Relaxed structures: CdGaSbSe

The amount of Ag in CdGaSbSe was varied, by putting it in place of one Cd atom in cells of 28 and 16 atoms. In each cell the atoms and the lattice relaxed.

CdGaSbSe (R3m), relaxed in r2SCAN+D3(BJ)-ATM (our DFT code):
{"group": "R3m", "cell": {"a": 4.309, "c": 21.251}, "sites": [["Cd", "3a", 0, 0, 0.0001], ["Ga", "3a", 0, 0, 0.4958], ["Sb", "3a", 0, 0, 0.8693], ["Se", "3a", 0, 0, 0.3801]]}

Ag substituting for Cd in CdGaSbSe (R3m), 14.3% Ag, relaxed in r2SCAN (our DFT code):
{"group": "R3", "cell": {"a": 11.356, "c": 21.497}, "sites": [["Ag", "3a", 0, 0, 0.0012], ["Cd", "9b", 0.0519, 0.2407, 0.6661], ["Cd", "9b", 0.14, 0.7144, 0.9988], ["Ga", "3a", 0, 0, 0.5054], ["Ga", "9b", 0.0459, 0.2341, 0.1729], ["Ga", "9b", 0.1419, 0.715, 0.507], ["Sb", "3a", 0, 0, 0.1263], ["Sb", "9b", 0.048, 0.2381, 0.7966], ["Sb", "9b", 0.1435, 0.7162, 0.1293], ["Se", "3a", 0, 0, 0.6193], ["Se", "9b", 0.0472, 0.2388, 0.2868], ["Se", "9b", 0.1448, 0.7137, 0.6194]]}

Ag substituting for Cd in CdGaSbSe (R3m), 14.3% Ag, relaxed in PBEsol (our DFT code):
{"group": "R3", "cell": {"a": 11.287, "c": 21.324}, "sites": [["Ag", "3a", 0, 0, 0.0007], ["Cd", "9b", 0.0471, 0.8065, 0.668], ["Cd", "9b", 0.1445, 0.4262, 0.0008], ["Ga", "3a", 0, 0, 0.4946], ["Ga", "9b", 0.0483, 0.8085, 0.1594], ["Ga", "9b", 0.1455, 0.4333, 0.4939], ["Sb", "3a", 0, 0, 0.8754], ["Sb", "9b", 0.0497, 0.8102, 0.5377], ["Sb", "9b", 0.1434, 0.4288, 0.8704], ["Se", "3a", 0, 0, 0.3799], ["Se", "9b", 0.0468, 0.8123, 0.046], ["Se", "9b", 0.1416, 0.4281, 0.3792]]}

Ag substituting for Cd in CdGaSbSe (R3m), 14.3% Ag, relaxed in HSE06 (our DFT code):
{"group": "R3", "cell": {"a": 11.395, "c": 21.505}, "sites": [["Ag", "3a", 0, 0, 0.0005], ["Cd", "9b", 0.0516, 0.2405, 0.6659], ["Cd", "9b", 0.1401, 0.7143, 0.9986], ["Ga", "3a", 0, 0, 0.5054], ["Ga", "9b", 0.046, 0.2341, 0.1729], ["Ga", "9b", 0.1419, 0.715, 0.507], ["Sb", "3a", 0, 0, 0.1265], ["Sb", "9b", 0.048, 0.2381, 0.7967], ["Sb", "9b", 0.1436, 0.7162, 0.1293], ["Se", "3a", 0, 0, 0.6195], ["Se", "9b", 0.0472, 0.2387, 0.287], ["Se", "9b", 0.144, 0.7139, 0.6196]]}

Ag substituting for Cd in CdGaSbSe (R3m), 14.3% Ag, relaxed in LDA (CP2K):
{"group": "R3", "cell": {"a": 11.198, "c": 21.158}, "sites": [["Ag", "3a", 0, 0, 0.0012], ["Cd", "9b", 0.0468, 0.8065, 0.6677], ["Cd", "9b", 0.1446, 0.4264, 0.0004], ["Ga", "3a", 0, 0, 0.4949], ["Ga", "9b", 0.0486, 0.8086, 0.1597], ["Ga", "9b", 0.1455, 0.4332, 0.4943], ["Sb", "3a", 0, 0, 0.8753], ["Sb", "9b", 0.0497, 0.8102, 0.5376], ["Sb", "9b", 0.1436, 0.4288, 0.8702], ["Se", "3a", 0, 0, 0.3801], ["Se", "9b", 0.0467, 0.8125, 0.046], ["Se", "9b", 0.1414, 0.4281, 0.3794]]}

Ag substituting for Cd in CdGaSbSe (R3m), 25% Ag, relaxed in r2SCAN (our DFT code):
{"group": "R3m", "cell": {"a": 8.578, "c": 21.429}, "sites": [["Ag", "3a", 0, 0, 0.9999], ["Cd", "9b", 0.0043, 0.5022, 0.9987], ["Ga", "3a", 0, 0, 0.5059], ["Ga", "9b", 0.1689, 0.3379, 0.8406], ["Sb", "3a", 0, 0, 0.1256], ["Sb", "9b", 0.1673, 0.3347, 0.463], ["Se", "3a", 0, 0, 0.62], ["Se", "9b", 0.0037, 0.5018, 0.6201]]}

Ag substituting for Cd in CdGaSbSe (R3m), 25% Ag, relaxed in PBEsol (our DFT code):
{"group": "R3m", "cell": {"a": 8.525, "c": 21.256}, "sites": [["Ag", "3a", 0, 0, 0.0017], ["Cd", "9b", 0.1688, 0.3377, 0.3348], ["Ga", "3a", 0, 0, 0.4942], ["Ga", "9b", 0.0057, 0.5028, 0.4926], ["Sb", "3a", 0, 0, 0.8759], ["Sb", "9b", 0.0019, 0.5009, 0.8706], ["Se", "3a", 0, 0, 0.3792], ["Se", "9b", 0.1691, 0.3383, 0.7122]]}

Ag substituting for Cd in CdGaSbSe (R3m), 25% Ag, relaxed in r2SCAN+D3(BJ)-ATM (our DFT code):
{"group": "R3m", "cell": {"a": 8.531, "c": 21.384}, "sites": [["Ag", "3a", 0, 0, 0], ["Cd", "9b", 0.0042, 0.5021, 0.9988], ["Ga", "3a", 0, 0, 0.5059], ["Ga", "9b", 0.1692, 0.3384, 0.8408], ["Sb", "3a", 0, 0, 0.1252], ["Sb", "9b", 0.1675, 0.3349, 0.4629], ["Se", "3a", 0, 0, 0.6199], ["Se", "9b", 0.0038, 0.5019, 0.6201]]}

Ag substituting for Cd in CdGaSbSe (R3m), 25% Ag, relaxed in HSE06 (our DFT code):
{"group": "R3m", "cell": {"a": 8.578, "c": 21.559}, "sites": [["Ag", "3a", 0, 0, 0.9998], ["Cd", "9b", 0.0043, 0.5022, 0.9985], ["Ga", "3a", 0, 0, 0.5061], ["Ga", "9b", 0.1697, 0.3393, 0.8415], ["Sb", "3a", 0, 0, 0.125], ["Sb", "9b", 0.1676, 0.3352, 0.4627], ["Se", "3a", 0, 0, 0.6197], ["Se", "9b", 0.003, 0.5015, 0.62]]}

Ag substituting for Cd in CdGaSbSe (R3m), 25% Ag, relaxed in LDA (CP2K):
{"group": "R3m", "cell": {"a": 8.475, "c": 21.004}, "sites": [["Ag", "3a", 0, 0, 0.0024], ["Cd", "9b", 0.1689, 0.3378, 0.3346], ["Ga", "3a", 0, 0, 0.4945], ["Ga", "9b", 0.0049, 0.5025, 0.4934], ["Sb", "3a", 0, 0, 0.8754], ["Sb", "9b", 0.0014, 0.5007, 0.8701], ["Se", "3a", 0, 0, 0.3788], ["Se", "9b", 0.1692, 0.3385, 0.712]]}
